Relaxed structures from a DFT study of an O vacancy holding one H in amorphous In-Ga oxide (In:Ga = 1:2)

They can include metastable forms and reference structures, such as a clean host or a free molecule. Learned potentials proposed many of the starting structures, and made any amorphous part.

A periodic cell (Ga48HIn24O107, charge +1), relaxed in r2SCAN:
180
Lattice="13.1035 0 0 0 13.1035 0 0 0 13.1035" pbc="T T T"
O 5.358 1.144 0.156
In 9.33 10.306 0.15
Ga 4.673 5.856 0.315
O 0.664 8.167 0.38
O 6.445 6.491 0.821
O 0.855 11.053 0.765
O 5.801 9.339 0.941
O 8.496 8.589 1.013
O 10.814 0.702 1.118
Ga 3.293 1.477 1.117
O 8.576 2.795 1.233
O 5.989 3.512 1.151
In 7.8 4.846 1.297
O 9.71 5.913 1.271
Ga 11.667 5.289 1.516
Ga 4.018 9.344 1.488
O 11.138 10.02 1.472
In 6.892 1.571 1.554
Ga 0.404 3.108 1.624
O 9.073 11.706 1.638
O 11.578 3.387 1.728
Ga 6.852 8.075 1.77
Ga 10.172 2.263 1.973
In 10.224 7.992 2.026
O 4.27 5.391 2.054
O 1.719 1.985 2.164
Ga 0.515 7.855 2.246
O 0.399 4.821 2.304
O 11.998 6.95 2.34
In 11.005 11.993 2.371
O 6.818 12.878 2.544
O 4.165 1.035 2.63
O 3.276 10.386 2.809
In 1.306 11.15 2.831
Ga 5.333 3.817 2.895
O 4.568 8.23 3.118
Ga 3.584 6.653 3.189
O 1.781 6.879 3.193
Ga 8.113 11.797 3.183
O 0.246 9.367 3.265
O 12.722 12.454 3.317
O 6.966 4.848 3.41
O 7.455 7.704 3.436
O 6.502 2.34 3.682
Ga 2.799 1.626 3.8
O 9.659 2.228 3.752
O 3.791 3.369 3.834
O 2.119 12.77 3.907
Ga 0.577 5.493 4.043
O 10.089 8.664 4.049
In 5.604 0.379 4.117
O 7.494 10.377 4.155
O 9.711 12.287 4.17
Ga 4.245 9.637 4.4
In 8.11 3.445 4.712
In 6.406 6.458 4.736
Ga 0.401 0.147 4.832
O 4.377 6.048 4.768
Ga 8.365 8.795 4.767
O 4.931 11.409 4.764
O 12.495 4.106 4.948
In 12.026 8.919 4.854
O 1.358 1.834 4.97
O 12.804 6.843 5.027
In 10.167 1.01 5.337
Ga 3.66 4.431 5.328
O 1.849 4.767 5.336
O 9.775 5.081 5.256
O 4.012 0.964 5.37
O 7.126 12.806 5.477
O 2.842 9.831 5.645
O 11.568 10.829 5.691
In 3.047 12.04 5.674
Ga 0.788 3.301 5.849
O 5.665 9.082 5.762
Ga 6.504 10.966 5.75
Ga 9.85 11.3 5.828
O 12.138 0.944 5.924
O 7.828 7.433 5.991
Ga 11.386 4.842 6.203
O 0.977 12.079 6.157
O 7.246 4.857 6.309
O 8.684 2.166 6.395
O 8.708 9.993 6.394
Ga 8.788 5.95 6.529
O 4.721 3.701 6.602
Ga 0.35 7.133 6.761
O 12.812 8.829 6.815
Ga 4.565 1.864 6.866
O 9.497 12.738 6.919
Ga 7.705 0.505 7.077
O 2.14 7.441 7.2
O 5.098 6.511 7.407
Ga 5.775 8.307 7.442
Ga 2.648 9.25 7.356
In 12.895 10.902 7.372
O 12.623 5.682 7.502
O 0.472 2.888 7.603
O 10.724 3.849 7.616
O 6.614 11.176 7.638
O 3.564 12.055 7.647
O 6.033 1.164 7.691
Ga 12.68 1.298 7.699
Ga 6.152 4.951 7.834
Ga 3.34 6.331 8.031
O 9.796 6.259 7.996
O 3.2 1.726 8.113
O 2.561 4.699 8.142
Ga 9.567 2.504 8.187
Ga 8.234 10.164 8.243
O 4.222 9.018 8.382
O 11.07 1.388 8.534
O 1.481 10.088 8.528
O 7.14 8.684 8.607
O 0.633 13.101 8.614
Ga 2.575 0.119 8.768
O 8.373 1.153 8.817
In 0.603 4.558 8.986
O 11.665 11.316 9.03
In 5.021 11.367 9.023
O 5.65 3.762 9.117
O 7.207 5.911 9.128
O 9.783 9.147 9.091
Ga 10.514 4.921 9.228
In 3.626 3.315 9.379
In 8.725 7.406 9.39
O 8.672 11.475 9.489
In 10.211 12.886 9.456
In 6.5 1.82 9.693
O 9.174 3.659 9.686
O 3.538 6.688 9.826
O 12.039 4.105 10.138
Ga 11.023 9.97 10.122
O 3.415 12.33 10.152
Ga 4.159 8.427 10.311
Ga 1.18 9.828 10.29
O 0.778 6.324 10.38
O 6.185 12.802 10.409
Ga 0.307 0.051 10.496
O 1.532 1.409 10.546
O 10.368 6.304 10.603
O 5.12 10.016 10.68
O 4.57 2.029 10.81
O 2.18 4.049 10.755
O 12.637 9.044 10.774
Ga 7.797 12.138 10.977
O 11.745 0.314 11.098
Ga 2.423 5.881 11.089
In 6.584 5.875 11.073
O 2.495 8.904 11.216
O 0.928 11.48 11.191
O 9.117 0.222 11.441
O 8.05 7.589 11.449
Ga 8.768 3.35 11.484
In 12.263 6.944 11.478
O 7.109 2.606 11.568
O 5.267 7.509 11.567
In 4.485 0.046 11.72
O 10.803 10.682 11.825
Ga 1.956 2.52 11.924
Ga 12.005 3.663 11.931
O 5.102 4.761 11.989
In 6.526 9.089 12.019
H 4.102 10.629 11.951
O 10.408 2.71 12.146
O 8.327 5.035 12.228
O 7.651 10.781 12.161
Ga 10.56 0.831 12.392
Ga 5.259 2.921 12.42
Ga 9.461 6.646 12.374
O 3.816 11.184 12.723
Ga 2.031 11.776 12.684
O 0.342 2.858 12.829
O 12.025 5.291 12.793
O 2.943 6.434 12.767
O 10.834 7.898 12.772
O 2.551 0.41 12.891
In 12.433 9.826 12.942
Ga 2.512 8.26 13.04
O 3.34 2.948 13.092

A periodic cell (Ga48HIn24O107, charge +1), relaxed in HSE06:
180
Lattice="13.1035 0 0 0 13.1035 0 0 0 13.1035" pbc="T T T"
O 5.386 1.152 0.149
In 9.329 10.309 0.151
Ga 4.671 5.835 0.33
O 0.681 8.179 0.399
O 6.451 6.477 0.817
O 0.858 11.049 0.757
O 5.809 9.322 0.933
O 8.52 8.591 1.017
O 10.792 0.698 1.113
Ga 3.276 1.479 1.126
O 8.57 2.791 1.247
O 5.999 3.516 1.159
In 7.807 4.837 1.294
O 9.704 5.918 1.274
Ga 11.66 5.29 1.511
Ga 4.029 9.338 1.504
O 11.14 10.026 1.472
In 6.887 1.577 1.563
Ga 0.396 3.114 1.624
O 9.073 11.683 1.649
O 11.572 3.385 1.723
Ga 6.875 8.064 1.745
Ga 10.169 2.262 1.974
In 10.239 7.998 2.023
O 4.281 5.396 2.067
O 1.71 1.992 2.166
O 0.377 4.817 2.312
O 11.998 6.953 2.326
Ga 0.521 7.848 2.256
In 10.999 11.993 2.367
O 4.15 1.017 2.63
O 6.83 12.897 2.561
O 3.269 10.39 2.805
In 1.301 11.142 2.82
Ga 5.345 3.814 2.9
O 4.54 8.24 3.128
Ga 3.588 6.654 3.198
O 1.787 6.859 3.182
Ga 8.113 11.802 3.19
O 0.251 9.361 3.272
O 12.713 12.435 3.315
O 6.988 4.839 3.415
O 7.423 7.725 3.431
O 6.502 2.341 3.686
Ga 2.795 1.614 3.804
O 9.664 2.233 3.756
O 3.8 3.357 3.821
O 2.1 12.748 3.92
Ga 0.579 5.488 4.045
O 10.089 8.652 4.041
In 5.594 0.38 4.116
O 7.509 10.393 4.184
O 9.712 12.295 4.164
Ga 4.23 9.644 4.407
In 8.114 3.442 4.714
In 6.423 6.447 4.724
Ga 0.39 0.13 4.834
O 4.402 6.033 4.758
Ga 8.366 8.797 4.763
In 12.019 8.921 4.843
O 4.915 11.411 4.767
O 1.35 1.82 4.964
O 12.502 4.109 4.959
O 12.821 6.852 5.01
In 10.168 1.012 5.331
Ga 3.667 4.421 5.308
O 1.856 4.746 5.319
O 9.778 5.069 5.276
O 4.007 0.957 5.37
O 7.098 12.81 5.49
O 2.837 9.838 5.656
O 11.554 10.817 5.691
In 3.032 12.037 5.681
Ga 0.792 3.29 5.84
O 5.652 9.087 5.763
Ga 6.482 10.971 5.755
Ga 9.841 11.304 5.823
O 12.132 0.948 5.919
O 7.84 7.42 5.959
Ga 11.386 4.824 6.212
O 0.96 12.082 6.179
O 7.244 4.864 6.325
O 8.69 2.174 6.385
O 8.731 9.983 6.405
Ga 8.788 5.949 6.531
O 4.701 3.689 6.588
Ga 0.346 7.133 6.744
O 12.798 8.822 6.795
Ga 4.563 1.864 6.864
O 9.485 12.755 6.888
Ga 7.707 0.534 7.064
O 2.132 7.437 7.196
O 5.094 6.515 7.426
Ga 5.758 8.321 7.442
Ga 2.635 9.244 7.36
In 12.88 10.878 7.361
O 12.618 5.689 7.492
O 0.461 2.894 7.593
O 10.723 3.847 7.628
O 6.588 11.131 7.639
O 3.554 12.054 7.648
O 6.028 1.159 7.69
Ga 12.679 1.297 7.695
Ga 6.163 4.973 7.859
Ga 3.335 6.338 8.038
O 9.772 6.253 8.012
O 3.204 1.729 8.117
Ga 9.574 2.499 8.194
O 2.551 4.71 8.165
Ga 8.232 10.15 8.238
O 4.204 9.004 8.377
O 11.066 1.369 8.527
O 1.458 10.069 8.526
O 0.64 0.029 8.633
O 7.15 8.661 8.584
Ga 2.575 0.125 8.76
O 8.365 1.168 8.804
In 0.595 4.568 8.973
O 11.657 11.297 9.018
In 5.024 11.399 9.023
O 5.637 3.743 9.083
O 9.764 9.143 9.136
Ga 10.508 4.923 9.232
O 7.201 5.901 9.175
In 3.625 3.314 9.374
In 8.714 7.4 9.405
O 8.666 11.492 9.453
In 10.224 12.875 9.459
In 6.496 1.824 9.685
O 9.187 3.657 9.688
O 3.518 6.706 9.827
O 12.045 4.117 10.136
Ga 11.029 9.963 10.133
O 3.439 12.367 10.142
Ga 4.153 8.438 10.302
Ga 1.178 9.838 10.295
O 0.766 6.311 10.396
O 6.19 12.81 10.417
Ga 0.324 0.07 10.512
O 1.539 1.423 10.581
O 10.366 6.303 10.608
O 5.122 10.026 10.651
O 4.581 2.041 10.81
O 2.204 4.06 10.758
O 12.644 9.046 10.787
Ga 7.803 12.136 10.955
O 11.755 0.307 11.101
Ga 2.421 5.889 11.086
In 6.595 5.904 11.117
O 2.496 8.916 11.216
O 0.955 11.495 11.182
O 9.139 0.199 11.422
O 7.117 2.611 11.547
Ga 8.77 3.359 11.477
In 12.252 6.937 11.47
O 5.277 7.533 11.543
O 8.051 7.591 11.467
In 4.485 0.067 11.724
O 10.81 10.659 11.839
Ga 1.962 2.556 11.93
Ga 12.002 3.67 11.928
H 4.104 10.643 11.921
O 5.126 4.762 12.003
In 6.509 9.112 12.005
O 10.41 2.708 12.136
O 7.674 10.768 12.13
O 8.338 5.034 12.237
Ga 10.564 0.832 12.383
Ga 5.275 2.918 12.415
Ga 9.467 6.649 12.383
O 3.828 11.192 12.693
Ga 2.043 11.77 12.687
O 0.347 2.887 12.831
O 12.01 5.292 12.79
O 2.96 6.44 12.758
O 10.851 7.886 12.772
O 2.572 0.394 12.91
Ga 2.519 8.262 13.036
In 12.433 9.809 12.957
O 3.351 2.939 13.097
